Computed properties of La4Zn4As3P (Imm2)

La4Zn4As3P was modelled from LaAgAs (P63/mmc; itself a constructed crystal) by replacing Ag by Zn, then replacing 25% of the As by P in an ordered pattern.

The DFT code relaxed the cell in r2SCAN, with the DFT code's soft PAW datasets, plane waves to 500 eV, Gaussian smearing of 0.1 eV. A copy was also relaxed with the hybrid HSE06 and PBEsol.

Computing times, on virtual CPUs of a shared AMD EPYC server
Method | k-points | One run
r2SCAN | 8×8×8 | 2.8 min on 2 CPUs
PBEsol | 8×8×8 | 3.8 min on 1 CPU
HSE06 | 8×8×8 | 2 min on 16 CPUs
One run is the wall time to compute the 12-atom cell from scratch, at fixed geometry with those k-points, plus any analysis of its bands, orbitals and charges, which differs between methods.

The formation energy's elemental references include orthorhombic P. HSE06 tends to make a metal's bands too wide and its moments too large, so a GGA is often nearer to measurement. The density of states is a broadened average over interpolated bands, and can be 20% or more from the value at the Fermi level itself.

The crystal is orthorhombic (Imm2). Its primitive cell in POSCAR format:
La4Zn4As3P
1.0
-4.1797 0 0
0 7.2335 0
2.0898 -3.6168 -8.7829
P As Zn La
1 3 4 4
Direct
0.625 0.9564 0.25
0.125 0.4592 0.25
0.3756 0.0426 0.7511
0.8744 0.5415 0.7489
0.875 0.2086 0.7499
0.375 0.7087 0.7501
0.125 0.8 0.25
0.625 0.2825 0.25
0.0013 0.9992 0.0025
0.5015 0.5039 0.0031
0.7485 0.7508 0.4969
0.2487 0.2467 0.4975

Formation energy (eV/atom): r2SCAN gives −0.978, HSE06 gives −0.970, PBEsol gives −0.878
Volume per atom (Å³): r2SCAN gives 22.13, HSE06 gives 22.06, PBEsol gives 21.31
Bulk modulus (GPa): PBEsol gives 82
Density of states within 0.4 eV of E_F (states/eV per atom): r2SCAN gives 0.36, HSE06 gives 0.27, PBEsol gives 0.38

It has no band gap in r2SCAN. It has none in HSE06 either.

At 0 K, r2SCAN finds it unstable, with imaginary vibration at the zone centre (down to 31i cm⁻¹), though PBEsol finds no imaginary vibration at the zone centre. Its r2SCAN energy of mixing from LaZnAs and LaZnP in the P63/mmc structure is +3 meV/atom.